Relaxed structures: I4/mmm Dy2O2Te(103) on Amm2 BaTiO3(010)

2 cells of Dy2O2Te(103) on 3 of BaTiO3(010), with [010] along [100]; the film is strained by +1.9% and +0.2% in the plane and −0.4% along its normal. The learned potential PET-MAD placed the film on the substrate, for up to three pairs of terminations. DFT then relaxed up to 6 Å on each side of the interface, with the rest of the substrate held and the rest of the film rigid, and the same atoms of each slab alone.

The interface (21 Ba, 32 Dy, 95 O, 16 Te and 21 Ti atoms), relaxed in r2SCAN+rVV10:
185
Lattice="3.9716 0 0 0 17.0498 0 0 0 56" pbc="T T F"
O 1.984 1.417 7.106
O 1.984 7.101 7.106
O 1.984 12.784 7.106
Ba 0.003 0.006 8.166
Ba 0.003 5.689 8.166
Ba 0.003 11.373 8.166
Ti 1.995 2.628 8.349
O 3.967 3.015 8.263
Ti 1.995 8.311 8.349
O 3.967 8.698 8.263
Ti 1.995 13.994 8.349
O 3.967 14.382 8.263
O 1.982 4.432 9.65
O 1.982 10.115 9.65
O 1.982 15.799 9.65
O 1.986 1.513 9.769
O 1.986 7.196 9.769
O 1.986 12.879 9.769
O 3.968 0.065 11.099
Ba 0.003 2.854 11.149
Ti 1.992 5.599 11.095
O 3.968 5.748 11.099
Ba 0.003 8.537 11.149
Ti 1.992 11.283 11.095
O 3.968 11.431 11.099
Ba 0.003 14.221 11.149
Ti 1.992 16.966 11.095
O 1.986 4.354 12.513
O 1.986 10.038 12.513
O 1.986 15.721 12.513
O 1.986 1.513 12.559
O 1.986 7.196 12.559
O 1.986 12.879 12.559
Ba 0 0.008 13.953
Ti 1.986 2.783 13.953
O 0 2.919 13.953
Ba 0 5.691 13.953
Ti 1.986 8.466 13.953
O 0 8.603 13.953
Ba 0 11.374 13.953
Ti 1.986 14.149 13.953
O 0 14.286 13.953
O 1.986 1.513 15.347
O 1.986 7.196 15.347
O 1.986 12.879 15.347
O 1.986 4.354 15.393
O 1.986 10.038 15.393
O 1.986 15.721 15.393
O 0 0.078 16.787
Ba 0 2.849 16.787
Ti 1.986 5.625 16.787
O 0 5.761 16.787
Ba 0 8.532 16.787
Ti 1.986 11.308 16.787
O 0 11.444 16.787
Ba 0 14.216 16.787
Ti 1.986 16.991 16.787
O 1.986 1.513 18.227
O 1.986 4.354 18.181
O 1.986 7.196 18.227
O 1.986 10.038 18.181
O 1.986 12.879 18.227
O 1.986 15.721 18.181
Ba 0 0.008 19.621
Ti 1.986 2.783 19.621
O 0 2.919 19.621
Ba 0 5.691 19.621
Ti 1.986 8.466 19.621
O 0 8.603 19.621
Ba 0 11.374 19.621
Ti 1.986 14.149 19.621
O 0 14.286 19.621
O 1.979 1.512 21.011
O 1.986 7.223 21.02
O 1.995 12.851 20.998
O 1.992 4.346 21.116
O 1.999 10.039 21.052
O 1.981 15.723 21.058
Ti 2.037 0.02 22.449
O 3.944 0.104 22.436
Ti 1.898 11.329 22.389
O 0.049 11.412 22.428
Ba 0.004 14.265 22.367
Ba 0.005 2.885 22.536
O 0.014 5.743 22.5
Ba 3.957 8.501 22.453
Ti 1.973 5.615 22.554
O 2.008 12.841 23.752
O 1.988 15.769 23.833
O 1.979 1.55 23.883
O 2 10.019 23.856
O 1.979 4.393 23.983
O 2.012 7.119 23.958
O 0.008 14.328 25.047
Ti 1.987 14.091 25.057
Ba 0.002 5.813 25.239
Ti 1.935 8.75 25.245
Ba 0.019 16.965 25.227
O 0.045 8.529 25.307
Ba 3.96 11.497 25.421
Ti 2.047 2.623 25.548
O 3.924 2.975 25.573
O 2.005 1.018 26.391
O 1.984 13.035 26.464
O 2.041 9.837 26.654
O 1.947 3.361 27.477
O 3.962 11.698 27.992
Te 1.984 6.705 28.173
Dy 3.937 3.957 28.364
Dy 3.941 9.586 28.412
Te 3.947 15.518 28.537
Dy 1.951 1.08 28.573
Dy 1.975 12.447 28.595
O 3.936 1.961 29.15
O 1.966 10.326 29.275
O 3.947 8.992 30.592
O 1.956 0.619 30.735
Te 1.935 4.163 31.165
Dy 3.944 6.904 31.242
Dy 1.961 9.798 31.343
Te 3.948 12.684 31.337
Dy 1.958 15.493 31.253
Dy 3.941 1.336 31.406
O 1.959 7.646 31.968
O 3.944 16.276 32.026
O 3.944 6.394 33.411
O 1.959 14.919 33.411
Te 1.961 1.448 34.113
Dy 3.944 4.266 34.077
Dy 1.96 7.166 34.144
Te 3.946 9.973 34.113
Dy 1.959 12.791 34.077
Dy 3.946 15.691 34.144
O 1.958 5.039 34.808
O 3.944 13.564 34.808
O 3.944 3.711 36.233
O 1.959 12.236 36.233
Dy 3.944 1.584 36.898
Te 3.946 7.29 36.934
Dy 1.959 10.109 36.898
Te 1.961 15.815 36.934
Dy 1.96 4.483 36.966
Dy 3.946 13.008 36.966
O 1.958 2.356 37.63
O 3.944 10.881 37.63
O 3.944 1.029 39.054
O 1.959 9.554 39.054
Dy 1.959 7.426 39.719
Dy 3.944 15.951 39.719
Dy 1.96 1.8 39.787
Te 3.946 4.607 39.756
Dy 3.946 10.325 39.787
Te 1.961 13.132 39.756
O 3.944 8.199 40.451
O 1.958 16.724 40.451
O 1.959 6.871 41.875
O 3.944 15.396 41.875
Dy 1.959 4.743 42.54
Dy 3.944 13.268 42.54
Te 3.946 1.924 42.577
Dy 3.946 7.643 42.608
Te 1.961 10.449 42.577
Dy 1.96 16.167 42.608
O 3.944 5.516 43.272
O 1.958 14.041 43.272
O 1.959 4.185 44.679
O 3.945 12.71 44.679
Dy 1.958 2.058 45.279
Dy 3.944 10.583 45.279
Te 1.959 7.742 45.433
Te 3.945 16.267 45.433
Dy 3.945 4.968 45.457
Dy 1.959 13.492 45.457
O 3.944 2.799 46.005
O 1.958 11.324 46.005
O 1.958 1.534 47.476
O 3.944 10.059 47.476
Dy 3.944 2.336 48.124
Dy 1.958 10.861 48.124
Dy 3.941 7.993 48.187
Dy 1.955 16.518 48.187
Te 1.96 5.032 48.258
Te 3.945 13.557 48.258
O 3.945 0.238 48.879
O 1.959 8.763 48.879

The strained slab of I4/mmm Dy2O2Te(103) alone (32 Dy, 32 O and 16 Te atoms), relaxed in r2SCAN+rVV10:
80
Lattice="3.9716 0 0 0 17.0498 0 0 0 34.56" pbc="T T F"
O 1.965 3.161 6.761
O 3.951 11.686 6.761
Dy 3.951 3.923 7.447
Te 1.962 6.911 7.369
Dy 1.965 12.448 7.447
Te 3.947 15.436 7.369
Dy 1.965 1.058 7.506
Dy 3.951 9.583 7.506
O 3.951 1.859 8.155
O 1.965 10.384 8.155
O 1.965 0.608 9.625
O 3.951 9.133 9.625
Te 1.966 4.171 10.198
Dy 3.95 6.967 10.165
Te 3.952 12.695 10.198
Dy 1.965 15.492 10.165
Dy 3.951 1.342 10.344
Dy 1.965 9.867 10.344
O 1.965 7.741 10.942
O 3.951 16.266 10.942
O 3.95 6.414 12.348
O 1.964 14.939 12.348
Dy 3.95 4.286 13.013
Dy 1.964 12.811 13.013
Te 1.966 1.468 13.05
Dy 1.966 7.186 13.081
Te 3.952 9.992 13.05
Dy 3.951 15.71 13.081
O 1.964 5.059 13.745
O 3.95 13.584 13.745
O 3.95 3.731 15.17
O 1.964 12.256 15.17
Dy 3.95 1.604 15.835
Dy 1.964 10.129 15.835
Dy 1.966 4.503 15.903
Te 3.952 7.31 15.871
Dy 3.951 13.028 15.903
Te 1.966 15.835 15.871
O 1.964 2.376 16.567
O 3.95 10.901 16.567
O 3.95 1.048 17.991
O 1.964 9.573 17.991
Dy 1.966 1.82 18.724
Te 3.952 4.627 18.693
Dy 1.964 7.446 18.656
Dy 3.951 10.345 18.724
Te 1.966 13.152 18.693
Dy 3.95 15.971 18.656
O 3.95 8.219 19.388
O 1.964 16.743 19.388
O 1.964 6.891 20.812
O 3.95 15.415 20.812
Te 3.952 1.944 21.514
Dy 1.964 4.763 21.477
Dy 3.951 7.662 21.545
Te 1.966 10.469 21.514
Dy 3.95 13.288 21.477
Dy 1.966 16.187 21.545
O 3.95 5.536 22.209
O 1.964 14.061 22.209
O 1.965 4.205 23.616
O 3.951 12.73 23.616
Dy 1.964 2.078 24.216
Dy 3.949 10.602 24.216
Dy 3.951 4.987 24.394
Te 1.965 7.761 24.37
Dy 1.965 13.512 24.394
Te 3.951 16.286 24.37
O 3.95 2.819 24.942
O 1.964 11.344 24.942
O 1.964 1.554 26.413
O 3.95 10.078 26.413
Dy 3.95 2.356 27.061
Dy 3.947 8.013 27.124
Dy 1.964 10.881 27.061
Dy 1.961 16.538 27.124
Te 1.966 5.052 27.195
Te 3.951 13.577 27.195
O 3.951 0.258 27.816
O 1.965 8.783 27.816
